Relaxed structures from a DFT study of the aqueous cleavage of the Ge-O bond of GeF3-OSiH3 (a cluster model of SiGe's oxide) by H2O2 (keeping its O-O bond); 3 further explicit waters

They can include metastable forms and fragments. Learned potentials proposed many of the starting structures.

The reactants' complex (3 F, 1 Ge, 11 H, 6 O and 1 Si atoms, singlet), relaxed in B3LYP-D4 in a continuum of water:
22
pbc="F F F"
F -2.116 -1.42 -1.531
Ge -0.431 -1.279 -1.873
F 0.36 -2.565 -1.028
F -0.226 -1.621 -3.556
O 0.143 0.282 -1.432
Si 1.473 1.268 -1.771
O 0.675 1.665 2.285
O 1.645 1.058 1.406
O 0.995 -1.525 1.783
O -1.507 1.351 0.671
O -1.719 -1.181 1.784
H 1.562 1.395 -3.243
H 2.7 0.642 -1.243
H 1.174 2.57 -1.149
H -0.147 1.661 1.732
H 1.47 0.082 1.534
H 0.005 -1.469 1.779
H 1.211 -2.038 0.989
H -2.19 2.02 0.512
H -1.108 1.157 -0.198
H -1.781 -0.287 1.379
H -2.187 -1.767 1.17

The products' complex (3 F, 1 Ge, 11 H, 6 O and 1 Si atoms, singlet), relaxed in B3LYP-D4 in a continuum of water:
22
pbc="F F F"
F -0.618 3.032 2.197
Ge -0.257 1.515 1.357
F -1.588 1.939 0.14
F 0.928 1.065 2.647
O 1.586 -1.033 -0.475
Si 2.494 -2.051 0.486
O -1.151 -0.016 1.86
O -2.171 -0.505 0.972
O -0.88 -1.244 -1.213
O -1.273 0.962 -2.407
O 1.033 1.539 0.115
H 1.907 -2.154 1.844
H 3.883 -1.543 0.587
H 2.465 -3.368 -0.186
H 0.105 -1.242 -0.947
H -2.707 0.281 0.743
H -1.033 -0.395 -1.789
H -2.06 0.992 -2.975
H -1.5 1.481 -1.607
H 1.529 -0.068 -0.24
H 0.709 1.874 -0.738
H -1.4 -1.064 -0.37

An intermediate (3 F, 1 Ge, 11 H, 6 O and 1 Si atoms, singlet), relaxed in B3LYP-D4 in a continuum of water:
22
pbc="F F F"
F 0.926 1.659 -2.608
Ge 0.642 0.186 -1.595
F 2.069 -0.659 -2.297
F -0.501 -0.506 -2.814
O 0.264 -1.103 -0.353
Si -0.779 -2.379 -0.522
O 1.168 -0.844 2.193
O 1.159 0.596 2.175
O 1.852 1.05 -0.279
O -0.891 1.248 -0.837
O -1.461 1.008 1.739
H -2.171 -1.92 -0.741
H -0.711 -3.124 0.759
H -0.372 -3.277 -1.629
H 0.894 -1.059 1.26
H 1.607 0.972 0.703
H 2.026 1.986 -0.476
H 0.187 0.815 2.178
H -2.01 0.23 1.934
H -0.858 2.197 -1.048
H -1.937 1.765 2.119
H -1.104 1.158 0.142

An intermediate (3 F, 1 Ge, 11 H, 6 O and 1 Si atoms, singlet), relaxed in B3LYP-D4 in a continuum of water:
22
pbc="F F F"
F 0.973 2.403 0.068
Ge -0.622 1.531 0.35
F -2.2 0.742 0.815
F -1.447 3.093 0.303
O -0.511 0.648 -1.202
Si 0.289 1.09 -2.605
O 0.026 0.789 1.892
O 1.464 0.776 2.034
O 1.882 -1.682 0.83
O -0.282 -1.943 -0.45
O -2.214 -1.962 1.21
H 0.046 2.52 -2.896
H -0.281 0.237 -3.672
H 1.74 0.829 -2.476
H -1.041 -2.043 0.247
H 1.763 1.543 1.498
H 1.854 -0.788 1.25
H 2.652 -1.67 0.24
H -0.424 -1.042 -0.853
H 0.62 -1.867 0.07
H -2.329 -0.988 1.236
H -1.959 -2.217 2.112

An intermediate (3 F, 1 Ge, 11 H, 6 O and 1 Si atoms, singlet), relaxed in B3LYP-D4 in a continuum of water:
22
pbc="F F F"
F -1.177 0.711 0.848
Ge -0.056 0.558 -0.587
F -1.331 -0.181 -1.634
F -0.48 2.215 -1.169
O 1.442 1.108 0.296
Si 2.105 2.594 0.548
O 1.338 -1.405 0.935
O 0.424 -1.263 -0.181
O 1.133 0.415 -2.282
O -1.425 -2.835 0.379
O -3.075 -1.155 1.261
H 2.518 3.222 -0.732
H 3.303 2.392 1.398
H 1.16 3.5 1.246
H 1.741 -0.502 0.963
H -3.274 -1.259 2.205
H 0.713 -0.075 -3.011
H 1.99 -0.02 -2.119
H -0.631 -2.187 0.11
H -1.764 -3.255 -0.432
H -2.175 -2.209 0.76
H -2.482 -0.371 1.196

An intermediate (3 F, 1 Ge, 11 H, 6 O and 1 Si atoms, singlet), relaxed in B3LYP-D4 in a continuum of water:
22
pbc="F F F"
F -2.609 0.732 1.944
Ge -1.537 0.314 0.555
F -2.882 0.292 -0.645
F -1.125 2.028 0.208
O -0.27 -0.157 -0.932
Si 0.1 -1.728 -1.469
O -1.742 -1.553 0.725
O -1.087 -2.098 1.889
O 2.266 0.941 0.802
O 1.309 1.75 -1.692
O -0.006 0.288 1.791
H 1.079 -1.501 -2.557
H 0.719 -2.509 -0.382
H -1.122 -2.363 -1.993
H 0.298 0.609 -1.283
H -1.815 -2.161 2.535
H 0.913 0.538 1.399
H 2.076 1.342 -0.075
H 0.891 2.621 -1.79
H 1.802 1.598 -2.515
H 2.699 1.637 1.32
H 0.044 -0.618 2.168

A reactant or product on its own (3 F, 1 Ge, 1 H and 2 O atoms, singlet), relaxed in B3LYP-D4 in a continuum of water:
7
pbc="F F F"
O 1.395 0.91 0.747
O 0.694 0.828 -0.523
Ge -0.463 -0.511 -0.367
F -1.635 -0.247 0.875
F 0.299 -2.017 -0.001
F -1.288 -0.675 -1.873
H 0.998 1.712 1.141
